Relaxed structures: AlAs/Zn0.6875Cd0.1875Mg0.125S0.75Te0.25 on GaAs(110)

Each layer is strained to the substrate's lattice, and an alloy is one quasirandom cell.

Bulk Zn0.6875Cd0.1875Mg0.125S0.75Te0.25, strained in its (110) plane (3 Cd, 2 Mg, 12 S, 4 Te and 11 Zn atoms), relaxed in r2SCAN+rVV10:
32
Lattice="7.9917 0 0 0 11.302 0 0 0 8.0348" pbc="T T T"
Cd 7.815 5.678 0.842
Zn 3.976 0.242 1.002
Mg 0.024 0.413 1.028
Te 2.095 4.143 0.982
S 5.824 4.138 1.049
Zn 4.116 5.764 1.009
Te 2.028 9.883 0.998
Te 5.968 9.921 0.981
S 4.013 1.394 3.084
S 7.962 1.641 3.11
Zn 5.906 2.856 3.054
S 4.037 6.982 3.072
Te 7.991 7.192 3.099
Zn 2.072 2.739 3.179
Zn 2.247 8.474 3.157
Zn 5.787 8.527 3.169
S 2.186 4.123 5.043
S 5.827 4.154 4.995
Zn 4.017 5.62 5.022
S 2.157 9.824 5.049
S 5.839 9.867 5.05
Cd 0.008 11.202 5
Zn 3.993 11.288 5.023
Cd 0.02 5.387 5.14
S 3.953 1.33 6.948
S 0.024 1.574 6.942
Zn 2.08 2.69 6.864
S 7.977 7.227 6.903
Zn 2.076 8.363 6.908
Zn 5.93 8.407 6.872
Mg 5.884 2.804 7.008
S 4.034 6.984 6.973

A superlattice of the two layers (32 Al, 32 As, 6 Cd, 4 Mg, 24 S, 8 Te and 22 Zn atoms), relaxed in r2SCAN:
128
Lattice="7.9917 0 0 0 11.302 0 0 0 32.1231" pbc="T T T"
As 1.997 4.332 0.934
As 6.004 4.345 0.927
Al 4.005 5.718 0.929
As 1.997 9.927 0.945
As 5.996 9.957 0.929
Al 0.017 0.045 0.955
Al 3.982 0.019 0.953
Al 7.988 5.746 0.998
As 3.999 1.52 2.901
As 7.989 1.515 2.921
Al 1.997 2.941 2.94
Al 5.995 2.957 2.932
As 3.996 7.168 2.913
As 0.002 7.174 2.971
Al 1.999 8.583 2.972
Al 5.994 8.591 2.952
Al 3.997 0.117 4.926
Al 7.989 0.112 4.938
Al 3.998 5.753 4.928
As 1.999 4.336 4.951
As 5.991 4.33 4.963
Al 7.988 5.745 4.952
As 2 10.003 4.963
As 5.99 9.999 4.951
As 3.995 1.514 6.943
As 7.989 1.518 6.947
As 3.995 7.16 6.943
As 7.989 7.169 6.938
Al 5.989 8.581 6.947
Al 1.999 2.928 6.95
Al 5.989 2.93 6.971
Al 1.999 8.581 6.958
Al 3.994 0.106 8.949
As 1.996 4.339 8.949
Al 7.989 5.751 8.928
As 5.99 9.994 8.946
Al 7.989 0.105 8.95
As 5.991 4.335 8.983
Al 3.994 5.755 8.959
As 1.997 9.993 8.961
Al 1.995 2.926 10.948
As 7.99 7.17 10.909
Al 5.991 8.578 10.939
As 0.001 1.502 10.963
As 3.991 1.512 10.959
Al 5.993 2.919 10.994
As 3.99 7.17 10.969
Al 1.994 8.589 10.966
As 2 4.358 12.936
Al 7.981 5.75 12.89
As 5.984 9.999 12.934
Al 4 0.105 12.967
Al 7.978 0.113 12.988
As 5.987 4.342 13.005
Al 4.003 5.754 12.974
As 2 9.997 12.983
Al 2.004 2.833 14.836
As 7.983 7.193 14.822
Al 2.041 8.477 14.9
Al 5.969 8.519 14.861
As 4.006 1.489 14.973
As 7.956 1.55 14.953
Al 5.956 2.925 15.011
As 4.029 7.071 15.038
Cd 7.805 5.637 16.832
Zn 3.988 0.276 17.06
S 5.845 4.027 17.082
Te 2.09 4.096 17.138
Zn 4.129 5.725 17.074
Te 2.05 9.854 17.146
Te 5.949 9.868 17.135
Mg 0.013 0.338 17.179
Zn 5.91 2.737 19.131
S 4.018 1.294 19.218
S 4.042 6.862 19.203
Te 7.989 7.07 19.174
S 7.966 1.543 19.26
Zn 2.078 2.627 19.3
Zn 2.246 8.342 19.258
Zn 5.789 8.397 19.294
S 5.835 4.044 21.079
Zn 4.019 5.506 21.144
Cd 0.01 11.095 21.14
Zn 3.999 11.179 21.148
S 2.182 4.017 21.167
Cd 0.021 5.3 21.246
S 2.161 9.709 21.153
S 5.845 9.751 21.171
Zn 2.086 2.593 22.996
S 7.981 7.108 23.044
Zn 2.079 8.252 23.017
Zn 5.938 8.299 23.007
S 3.967 1.232 23.075
S 0.032 1.463 23.087
Mg 5.906 2.71 23.11
S 4.038 6.875 23.095
Cd 7.833 5.6 25.058
Zn 3.977 0.127 25.157
Mg 0.037 0.286 25.193
Te 2.098 4.036 25.16
S 5.837 4.049 25.176
Zn 4.113 5.66 25.163
Te 2.034 9.755 25.157
Te 5.973 9.804 25.156
S 4.01 1.293 27.239
Zn 5.903 2.765 27.167
S 4.037 6.866 27.235
S 7.956 1.536 27.264
Zn 2.244 8.354 27.328
Zn 2.066 2.641 27.367
Te 7.986 7.076 27.353
Zn 5.782 8.421 27.353
S 5.825 4.027 29.122
Cd 0.004 11.094 29.129
Zn 3.995 5.492 29.179
S 2.148 9.725 29.202
S 5.833 9.76 29.238
Zn 3.977 11.185 29.17
S 2.162 3.992 29.252
Cd 0.004 5.29 29.424
S 3.923 1.256 31.12
Mg 5.951 2.659 31.124
S 3.994 6.97 31.077
S 0.075 1.365 31.185
Zn 2.051 2.744 31.241
Zn 2.04 8.417 31.184
Zn 5.949 8.416 31.191
S 7.99 7.099 31.255
